Relaxed structures: Pnnm RuAs2(010) on I-42d CuInS2(101)

4 cells of RuAs2(010) on 2 of CuInS2(101), with [100] along [010]; the film is strained by +3.5% and +1.3% in the plane and −0.5% along its normal. The learned potential PET-MAD placed the film on the substrate, for up to three pairs of terminations. DFT then relaxed up to 6 Å on each side of the interface, with the rest of the substrate held and the rest of the film rigid, and the same atoms of each slab alone.

The interface (64 As, 20 Cu, 20 In, 32 Ru and 40 S atoms), relaxed in r2SCAN+rVV10:
176
Lattice="5.4971 0 0 0 12.3887 0 0 0 61.44" pbc="T T F"
S 1.465 2.058 6.612
S 4.213 8.253 6.612
Cu 5.491 0.662 7.249
Cu 2.743 6.857 7.249
Cu 0.31 3.42 7.9
Cu 3.058 9.614 7.9
S 1.242 5.568 8.079
S 3.99 11.762 8.079
In 2.645 1.441 8.66
In 5.393 7.635 8.66
S 4.224 3.237 9.444
S 1.476 9.432 9.444
In 2.75 5.154 10.028
In 0.001 11.348 10.028
S 1.394 0.859 10.767
S 4.143 7.053 10.767
Cu 0.013 2.629 11.25
Cu 2.761 8.823 11.25
S 1.215 4.486 11.862
S 3.963 10.68 11.862
Cu 2.748 0.145 12.478
Cu 0 6.339 12.478
S 4.123 1.927 12.951
S 1.374 8.122 12.951
In 2.748 3.852 13.709
In 0 10.046 13.709
S 4.282 5.705 14.325
S 1.534 11.899 14.325
In 0 1.364 14.941
In 2.748 7.559 14.941
S 1.374 3.289 15.7
S 4.123 9.483 15.7
Cu 0 5.071 16.173
Cu 2.748 11.266 16.173
S 3.963 0.73 16.788
S 1.215 6.925 16.788
Cu 2.748 2.584 17.404
Cu 0 8.778 17.404
S 4.123 4.367 17.877
S 1.374 10.561 17.877
In 0 0.097 18.636
In 2.748 6.291 18.636
S 1.534 1.95 19.252
S 4.282 8.144 19.252
In 0 3.803 19.867
In 2.748 9.998 19.867
S 1.374 5.728 20.626
S 4.123 11.922 20.626
Cu 2.748 1.316 21.099
Cu 0 7.51 21.099
S 3.963 3.17 21.715
S 1.215 9.364 21.715
Cu 2.748 5.023 22.33
Cu 0 11.217 22.33
S 1.374 0.611 22.803
S 4.123 6.806 22.803
In 0 2.536 23.562
In 2.748 8.73 23.562
S 1.534 4.389 24.178
S 4.282 10.584 24.178
In 2.748 0.048 24.794
In 0 6.243 24.794
S 4.127 1.965 25.54
S 1.408 8.117 25.59
Cu 2.84 3.81 25.989
Cu 0.02 9.893 26.005
S 1.204 11.781 26.589
S 3.994 5.646 26.721
Cu 5.468 1.21 27.272
Cu 2.645 7.437 27.446
S 1.338 3.057 27.555
S 4.152 9.155 27.696
In 2.873 11.145 28.32
In 0.131 5.01 28.509
S 4.281 0.597 29.106
S 1.461 6.945 29.376
In 2.633 2.422 29.536
S 1.058 10.604 29.954
In 4.929 8.546 30.051
S 4.495 3.962 30.419
As 2.003 0.768 31.76
As 1.886 3.676 31.851
As 2.301 6.852 31.878
As 2.032 10.167 31.907
Ru 3.804 8.727 32.446
Ru 3.755 4.994 32.508
Ru 3.763 11.678 32.634
Ru 3.766 2.199 32.712
As 5.486 6.864 33.128
As 0.104 0.732 33.378
As 0.068 3.748 33.447
As 0.061 10.063 33.359
As 2.887 5.326 34.737
As 2.893 8.48 34.721
As 2.894 11.576 34.814
As 2.89 2.243 34.854
Ru 1.109 6.919 35.519
Ru 1.093 0.708 35.616
Ru 1.092 3.804 35.623
Ru 1.098 10.013 35.578
As 4.825 2.259 36.436
As 4.808 5.372 36.379
As 4.81 8.447 36.369
As 4.827 11.549 36.414
As 2.051 0.719 37.839
As 2.051 3.816 37.839
As 2.051 6.913 37.839
As 2.051 10.011 37.839
Ru 3.84 2.256 38.654
Ru 3.84 5.353 38.654
Ru 3.84 8.45 38.654
Ru 3.84 11.548 38.654
As 0.133 0.704 39.467
As 0.133 3.801 39.467
As 0.133 6.898 39.467
As 0.133 9.995 39.467
As 2.878 2.253 40.918
As 2.878 5.35 40.918
As 2.878 8.447 40.918
As 2.878 11.544 40.918
Ru 1.09 0.705 41.733
Ru 1.09 3.802 41.733
Ru 1.09 6.899 41.733
Ru 1.09 9.996 41.733
As 4.795 2.26 42.546
As 4.795 5.357 42.546
As 4.795 8.454 42.546
As 4.795 11.552 42.546
As 2.051 0.719 43.999
As 2.051 3.816 43.999
As 2.051 6.913 43.999
As 2.051 10.011 43.999
Ru 3.84 2.256 44.814
Ru 3.84 5.353 44.814
Ru 3.84 8.45 44.814
Ru 3.84 11.548 44.814
As 0.133 0.704 45.627
As 0.133 3.801 45.627
As 0.133 6.898 45.627
As 0.133 9.995 45.627
As 2.878 2.253 47.078
As 2.878 5.35 47.078
As 2.878 8.447 47.078
As 2.878 11.544 47.078
Ru 1.09 0.705 47.893
Ru 1.09 3.802 47.893
Ru 1.09 6.899 47.893
Ru 1.09 9.996 47.893
As 4.795 2.26 48.706
As 4.795 5.357 48.706
As 4.795 8.454 48.706
As 4.795 11.552 48.706
As 2.069 0.71 50.143
As 2.069 3.807 50.143
As 2.069 6.904 50.143
As 2.069 10.001 50.143
Ru 3.833 2.257 50.964
Ru 3.833 5.355 50.964
Ru 3.833 8.452 50.964
Ru 3.833 11.549 50.964
As 0.131 0.708 51.757
As 0.131 3.805 51.757
As 0.131 6.902 51.757
As 0.131 10 51.757
As 2.843 2.258 53.237
As 2.843 5.355 53.237
As 2.843 8.452 53.237
As 2.843 11.549 53.237
Ru 1.012 0.706 53.939
Ru 1.012 3.803 53.939
Ru 1.012 6.901 53.939
Ru 1.012 9.998 53.939
As 4.798 2.259 54.804
As 4.798 5.356 54.804
As 4.798 8.453 54.804
As 4.798 11.55 54.804

The strained slab of Pnnm RuAs2(010) alone (64 As and 32 Ru atoms), relaxed in r2SCAN+rVV10:
96
Lattice="5.4971 0 0 0 12.3887 0 0 0 38.4" pbc="T T F"
As 2.079 0.677 7.612
As 2.079 3.774 7.612
As 2.079 6.872 7.612
As 2.079 9.969 7.612
Ru 3.771 2.226 8.575
Ru 3.771 5.324 8.575
Ru 3.771 8.421 8.574
Ru 3.771 11.518 8.575
As 0.144 0.677 9.222
As 0.144 3.775 9.222
As 0.144 6.872 9.222
As 0.144 9.969 9.222
As 2.883 2.227 10.713
As 2.883 5.324 10.714
As 2.884 8.421 10.713
As 2.884 11.519 10.713
Ru 1.09 0.678 11.516
Ru 1.09 3.776 11.516
Ru 1.09 6.873 11.516
Ru 1.09 9.97 11.515
As 4.815 2.226 12.327
As 4.815 5.324 12.327
As 4.815 8.421 12.327
As 4.815 11.517 12.327
As 2.045 0.684 13.769
As 2.045 3.781 13.769
As 2.045 6.878 13.769
As 2.045 9.975 13.769
Ru 3.833 2.221 14.584
Ru 3.833 5.318 14.584
Ru 3.833 8.415 14.584
Ru 3.833 11.512 14.584
As 0.126 0.668 15.397
As 0.126 3.766 15.397
As 0.126 6.863 15.397
As 0.126 9.96 15.397
As 2.871 2.217 16.848
As 2.871 5.315 16.848
As 2.871 8.412 16.848
As 2.871 11.509 16.848
Ru 1.084 0.67 17.663
Ru 1.084 3.767 17.663
Ru 1.084 6.864 17.663
Ru 1.084 9.961 17.663
As 4.788 2.225 18.476
As 4.788 5.322 18.476
As 4.788 8.419 18.476
As 4.788 11.516 18.476
As 2.045 0.684 19.929
As 2.045 3.781 19.929
As 2.045 6.878 19.929
As 2.045 9.975 19.929
Ru 3.833 2.221 20.744
Ru 3.833 5.318 20.744
Ru 3.833 8.415 20.744
Ru 3.833 11.512 20.744
As 0.126 0.668 21.557
As 0.126 3.766 21.557
As 0.126 6.863 21.557
As 0.126 9.96 21.557
As 2.871 2.217 23.007
As 2.871 5.315 23.007
As 2.871 8.412 23.007
As 2.871 11.509 23.007
Ru 1.084 0.67 23.823
Ru 1.084 3.767 23.823
Ru 1.084 6.864 23.823
Ru 1.084 9.961 23.823
As 4.788 2.225 24.636
As 4.788 5.322 24.636
As 4.788 8.419 24.636
As 4.788 11.516 24.636
As 2.063 0.675 26.073
As 2.063 3.772 26.073
As 2.063 6.869 26.073
As 2.063 9.966 26.073
Ru 3.826 2.222 26.894
Ru 3.826 5.319 26.894
Ru 3.826 8.417 26.894
Ru 3.826 11.514 26.894
As 0.124 0.673 27.687
As 0.124 3.77 27.687
As 0.124 6.867 27.687
As 0.124 9.964 27.687
As 2.836 2.223 29.167
As 2.836 5.32 29.167
As 2.836 8.417 29.167
As 2.836 11.514 29.167
Ru 1.005 0.671 29.869
Ru 1.005 3.768 29.869
Ru 1.005 6.865 29.869
Ru 1.005 9.963 29.869
As 4.791 2.224 30.734
As 4.791 5.321 30.734
As 4.791 8.418 30.734
As 4.791 11.515 30.734

The interface (64 As, 20 Cu, 20 In, 32 Ru and 40 S atoms), relaxed in r2SCAN+rVV10:
176
Lattice="5.4971 0 0 0 12.3887 0 0 0 61.44" pbc="T T F"
S 1.353 5.666 6.574
S 4.101 11.86 6.574
S 4.359 3.288 7.775
S 1.611 9.483 7.775
In 3.139 1.217 7.859
In 0.39 7.411 7.859
In 2.766 5.019 8.44
In 0.017 11.214 8.44
S 1.266 0.827 9.357
S 4.014 7.021 9.357
Cu 5.394 2.672 9.715
Cu 2.646 8.867 9.715
S 1.237 4.461 10.359
S 3.985 10.655 10.359
Cu 2.767 0.115 10.961
Cu 0.018 6.309 10.961
S 4.109 1.922 11.471
S 1.361 8.117 11.471
In 2.748 3.852 12.219
In 0 10.046 12.219
S 4.282 5.705 12.835
S 1.534 11.899 12.835
In 0 1.364 13.45
In 2.748 7.559 13.45
S 1.374 3.289 14.209
S 4.123 9.483 14.209
Cu 0 5.071 14.682
Cu 2.748 11.266 14.682
S 3.963 0.73 15.298
S 1.215 6.925 15.298
Cu 2.748 2.584 15.913
Cu 0 8.778 15.913
S 4.123 4.367 16.386
S 1.374 10.561 16.386
In 0 0.097 17.145
In 2.748 6.291 17.145
S 1.534 1.95 17.761
S 4.282 8.144 17.761
In 0 3.803 18.377
In 2.748 9.998 18.377
S 1.374 5.728 19.135
S 4.123 11.922 19.135
Cu 2.748 1.316 19.608
Cu 0 7.51 19.608
S 3.963 3.17 20.224
S 1.215 9.364 20.224
Cu 2.748 5.023 20.84
Cu 0 11.217 20.84
S 1.374 0.611 21.312
S 4.123 6.806 21.312
In 0 2.536 22.071
In 2.748 8.73 22.071
S 1.534 4.389 22.687
S 4.282 10.584 22.687
In 2.748 0.048 23.303
In 0 6.243 23.303
S 4.123 1.972 24.062
S 1.374 8.167 24.062
Cu 2.748 3.755 24.534
Cu 0 9.95 24.534
S 3.963 5.609 25.15
S 1.215 11.803 25.15
Cu 5.492 1.272 25.811
Cu 2.738 7.456 25.772
S 1.4 3.049 26.255
S 4.171 9.175 26.256
In 2.873 11.168 26.861
In 0.003 4.977 27.009
S 1.486 6.86 27.596
S 4.352 0.599 27.735
In 2.901 2.545 28.218
In 5.349 8.582 28.403
S 1.323 10.638 28.685
S 3.968 4.634 28.99
Cu 0.32 0.108 29.54
Cu 2.276 6.199 29.682
S 1.094 2.231 29.858
Cu 2.322 9.223 30.007
Cu 0.411 4.381 30.119
S 3.909 7.774 30.26
As 1.03 6.003 31.741
As 0.858 11.933 31.839
As 0.99 9.032 31.908
As 0.759 2.708 32.215
Ru 4.711 4.633 32.646
Ru 4.731 7.514 32.613
Ru 4.653 0.891 32.762
Ru 4.676 10.427 32.779
As 3.034 2.781 33.336
As 2.874 5.947 33.404
As 2.816 11.949 33.434
As 2.866 8.933 33.485
As 0.067 4.379 34.833
As 0.043 1.163 34.9
As 0.074 7.423 34.855
As 0.058 10.463 34.925
Ru 1.863 2.776 35.614
Ru 1.865 5.888 35.662
Ru 1.869 8.937 35.71
Ru 1.846 12.022 35.687
As 3.607 1.212 36.494
As 3.627 4.318 36.467
As 3.659 7.404 36.489
As 3.623 10.495 36.515
As 0.908 2.767 37.926
As 0.908 5.864 37.926
As 0.908 8.961 37.926
As 0.908 12.058 37.926
Ru 4.617 1.206 38.741
Ru 4.617 4.304 38.741
Ru 4.617 7.401 38.741
Ru 4.617 10.498 38.741
As 2.826 2.751 39.554
As 2.826 5.848 39.554
As 2.826 8.946 39.554
As 2.826 12.043 39.554
As 0.082 1.203 41.005
As 0.082 4.3 41.005
As 0.082 7.397 41.005
As 0.082 10.495 41.005
Ru 1.869 2.752 41.821
Ru 1.869 5.85 41.821
Ru 1.869 8.947 41.821
Ru 1.869 12.044 41.821
As 3.661 1.21 42.633
As 3.661 4.308 42.633
As 3.661 7.405 42.633
As 3.661 10.502 42.633
As 0.908 2.767 44.086
As 0.908 5.864 44.086
As 0.908 8.961 44.086
As 0.908 12.058 44.086
Ru 4.617 1.206 44.901
Ru 4.617 4.304 44.901
Ru 4.617 7.401 44.901
Ru 4.617 10.498 44.901
As 2.826 2.751 45.714
As 2.826 5.848 45.714
As 2.826 8.946 45.714
As 2.826 12.043 45.714
As 0.082 1.203 47.165
As 0.082 4.3 47.165
As 0.082 7.397 47.165
As 0.082 10.495 47.165
Ru 1.869 2.752 47.98
Ru 1.869 5.85 47.98
Ru 1.869 8.947 47.98
Ru 1.869 12.044 47.98
As 3.661 1.21 48.793
As 3.661 4.308 48.793
As 3.661 7.405 48.793
As 3.661 10.502 48.793
As 0.89 2.757 50.23
As 0.89 5.854 50.23
As 0.89 8.952 50.23
As 0.89 12.049 50.23
Ru 4.623 1.208 51.051
Ru 4.623 4.305 51.051
Ru 4.623 7.402 51.051
Ru 4.623 10.499 51.051
As 2.828 2.756 51.844
As 2.828 5.853 51.844
As 2.828 8.95 51.844
As 2.828 12.047 51.844
As 0.117 1.208 53.324
As 0.117 4.305 53.324
As 0.117 7.402 53.324
As 0.117 10.5 53.324
Ru 1.947 2.754 54.026
Ru 1.947 5.851 54.026
Ru 1.947 8.948 54.026
Ru 1.947 12.045 54.026
As 3.659 1.209 54.892
As 3.659 4.306 54.892
As 3.659 7.404 54.892
As 3.659 10.501 54.892
